Relaxed structures from a DFT study of the gas-phase reaction Al(CH3CH(CH3)O)(CH3)2 + SiH(NH2)3 → AlH(CH3)2 + Si(NH2)3(OCH(CH3)2); second reactant: a molecular model of a hydride on nitride, surface modeled: silicon nitride

They can include metastable forms and fragments. Learned potentials proposed many of the starting structures.

A free molecule (7 H, 3 N and 1 Si atoms, singlet), relaxed in ωB97X-D3(BJ):
11
pbc="F F F"
N -0.677 -0.246 1.49
H -0.118 0.244 2.171
H -1.643 -0.3 1.77
Si -0.254 -0.252 -0.176
H -1.295 -1.112 -0.804
N 1.385 -0.752 -0.193
H 1.922 -0.708 -1.044
H 1.699 -1.487 0.421
N -0.266 1.176 -1.133
H -1.123 1.5 -1.554
H 0.369 1.936 -0.947

A free molecule (3 C, 13 H, 3 N, 1 O and 1 Si atoms, singlet), relaxed in ωB97X-D3(BJ):
21
pbc="F F F"
C -0.732 -2.107 -1.102
H -0.183 -1.82 -2.012
H -0.508 -3.163 -0.88
H -1.811 -2.012 -1.306
C -0.339 -1.21 0.064
H 0.751 -1.303 0.225
C -1.062 -1.576 1.356
H -0.836 -2.612 1.654
H -2.151 -1.478 1.221
H -0.753 -0.902 2.17
O -0.652 0.14 -0.275
Si 0.449 1.354 -0.123
N -0.518 2.731 -0.434
H -0.114 3.65 -0.517
H -1.363 2.634 -0.972
N 1.77 0.924 -1.138
H 1.59 0.562 -2.062
H 2.617 1.47 -1.12
N 1.197 1.619 1.391
H 0.692 2.057 2.144
H 1.955 1.042 1.715

The reactants' complex (1 Al, 5 C, 20 H, 3 N, 1 O and 1 Si atoms, singlet), relaxed in ωB97X-D3(BJ):
31
pbc="F F F"
Al 0.192 1.302 0.494
C -1.61 1.987 0.907
H -2.348 1.174 1.037
H -2.003 2.641 0.109
H -1.623 2.589 1.833
C 1.736 2.519 0.501
H 2.691 1.98 0.366
H 1.817 3.102 1.436
H 1.673 3.253 -0.322
C -0.547 -1.457 -2.437
H -1.306 -1.633 -3.216
H -0.611 -2.273 -1.701
H 0.45 -1.496 -2.909
C -0.751 -0.106 -1.759
H -1.761 -0.103 -1.297
C -0.686 1.046 -2.761
H -1.45 0.939 -3.549
H -0.854 2.01 -2.255
H 0.308 1.076 -3.235
O 0.225 0.062 -0.753
N 1.542 -2.108 0.525
H 1.664 -1.585 -0.331
H 1.786 -3.082 0.435
Si 0.203 -1.674 1.48
H -1.184 -1.629 0.969
N 0.14 -2.756 2.803
H 0.945 -3.068 3.322
H -0.728 -3.087 3.187
N 0.561 0.01 2.014
H 1.536 0.09 2.294
H -0.007 0.276 2.814
